Relaxed structures from a DFT study of interstitial H in amorphous Ga-Zn oxide (Ga:Zn = 1:1)

They can include metastable forms and reference structures, such as a clean host or a free molecule. Learned potentials proposed many of the starting structures, and made any amorphous part.

A periodic cell (Ga36HO90Zn36, charge -1), relaxed in HSE06:
163
Lattice="12.6926 0 0 0 12.6926 0 0 0 12.6926" pbc="T T T"
Zn 10.678 2.783 0.122
O 10.967 7.872 0.057
O 5.62 3.013 0.241
O 4.16 9.331 0.307
O 7.611 12.585 0.335
O 1.961 3.484 0.413
O 11.589 4.782 0.406
Ga 7.293 6.833 0.439
O 4.232 12.576 0.402
O 2.457 7.119 0.601
Ga 2.334 9.037 0.599
O 8.689 2.933 0.653
Ga 1.193 1.873 0.799
Zn 7.212 10.539 0.767
O 8.849 5.924 0.905
H 3.132 6.606 1.092
O 9.281 10.42 1.129
Ga 8.183 1.283 1.357
O 12.17 2.3 1.362
O 11.94 11.78 1.444
O 0.543 8.944 1.523
O 2.245 10.87 1.453
O 4.106 5.332 1.606
O 6.008 7.273 1.659
Ga 4.856 8.745 1.919
Ga 3.301 12.328 1.95
Ga 5.813 2.99 2.107
Zn 2.841 4.022 2.109
Ga 0.579 10.7 2.145
Ga 10.159 11.694 2.064
O 2.093 1.055 2.205
O 9.676 0.737 2.265
Zn 12.169 4.246 2.261
Zn 8.735 4.507 2.327
O 6.03 10.14 2.293
O 6.736 4.521 2.421
O 6.777 1.523 2.519
Ga 5.47 5.848 2.722
Ga 12.593 7.859 2.826
Zn 11.105 1.838 2.986
O 10.427 3.652 3.117
O 4.301 2.998 3.171
O 1.291 3.936 3.233
O 12.366 6.019 3.177
O 10.94 8.272 3.439
O 4.168 12.137 3.607
Ga 3.098 8.015 3.681
Zn 6.004 0.285 3.812
Zn 1.6 2.042 3.842
O 0.608 10.797 3.935
O 10.305 11.422 3.926
O 8.858 5.575 4.035
Zn 10.519 6.519 4.035
O 7.936 8.757 3.965
Ga 6.754 10.112 4.005
O 7.56 11.8 4.03
O 1.193 7.868 4.114
O 3.025 6.181 4.245
Zn 9.72 9.407 4.243
O 12.495 1.33 4.316
Ga 1.257 5.589 4.261
O 5.67 6.593 4.336
Zn 7.535 6.946 4.575
Zn 12.092 12.041 4.564
Ga 4.415 2.785 4.994
Zn 9.982 4.15 4.97
O 3.089 9.341 4.995
Ga 3.861 10.988 5.081
Ga 8.937 11.874 5.227
O 5.757 1.565 5.32
Zn 1.158 9.502 5.303
O 2.726 2.161 5.497
O 5.636 10.516 5.464
Zn 4.361 6.252 5.696
O 0.802 4.787 5.828
O 10.669 2.722 6.036
O 10.608 5.907 5.973
O 9.27 10.215 5.969
Ga 12.133 1.655 6.145
O 4.556 4.289 6.061
O 2.777 11.655 6.438
O 11.85 12.516 6.409
O 7.747 7.011 6.498
O 8.537 0.353 6.585
Zn 1.913 3.604 6.786
O 12.634 9.594 6.81
Zn 2.385 0.819 6.935
Ga 6.647 1.493 6.911
Zn 12.154 5.466 7.001
Ga 9.334 6.496 7.147
O 4.618 7.279 7.311
Zn 9.584 1.911 7.376
O 0.747 2.056 7.377
O 7.864 2.817 7.358
Zn 6.027 10.724 7.369
Ga 9.346 9.661 7.685
Ga 12.199 11.235 7.658
Zn 6.454 7.086 7.843
Ga 4.659 4.086 7.879
O 0.57 6.685 8.025
O 6.224 12.682 7.958
O 5.364 2.404 8.12
O 9.866 7.974 8.148
Ga 0.507 8.457 8.179
Ga 2.869 11.082 8.336
O 2.934 3.996 8.405
O 8.928 5.231 8.429
O 4.542 10.151 8.416
O 7.721 10.276 8.399
O 10.525 10.925 8.428
Zn 8.241 12.186 8.385
O 2.209 9.168 8.464
O 3.266 0.288 8.629
Ga 3.882 8.398 8.57
Ga 7.494 4.052 8.668
O 11.541 4.518 8.685
O 5.973 5.102 8.685
O 10.836 1.425 8.771
O 0.934 11.47 8.815
Ga 4.923 0.912 9.115
Zn 12.329 2.713 9.075
Zn 0.313 5.531 9.549
O 7.112 7.63 9.643
O 12.444 8.975 9.782
Ga 9.993 4.477 9.856
Zn 9.089 7.463 9.92
O 8.558 0.246 10.114
Ga 2.733 3.61 10.247
O 4.118 7.572 10.176
Zn 10.928 10.227 10.18
O 0.897 3.643 10.315
O 8.178 3.569 10.28
Zn 7.253 9.458 10.304
Ga 10.042 1.334 10.423
Zn 5.633 6.407 10.363
Ga 1.121 10.33 10.444
O 2.827 11.21 10.6
Zn 2.338 0.393 10.665
O 5.766 0.754 10.712
O 3.452 1.987 10.685
O 10.011 6.043 10.847
O 9.366 9.332 10.792
O 10.675 3.063 10.868
O 3.606 5.011 11.039
O 0.755 6.29 11.225
Zn 2.685 6.873 11.283
O 12.267 11.021 11.319
Ga 7.189 12.479 11.27
O 6.443 10.766 11.459
Zn 12.569 7.995 11.598
O 1.579 8.966 11.63
Zn 4.37 10.934 11.899
O 6.466 5.61 11.972
O 0.978 0.713 12.079
O 10.603 0.722 12.06
Zn 7.442 3.797 12.057
Zn 4.682 1.503 12.175
Zn 0.645 4.573 12.161
Ga 12.109 12.47 12.365
Zn 4.691 4.744 12.558
Ga 10.408 6.094 12.643
Ga 9.531 9.035 12.633
O 7.769 8.517 12.665
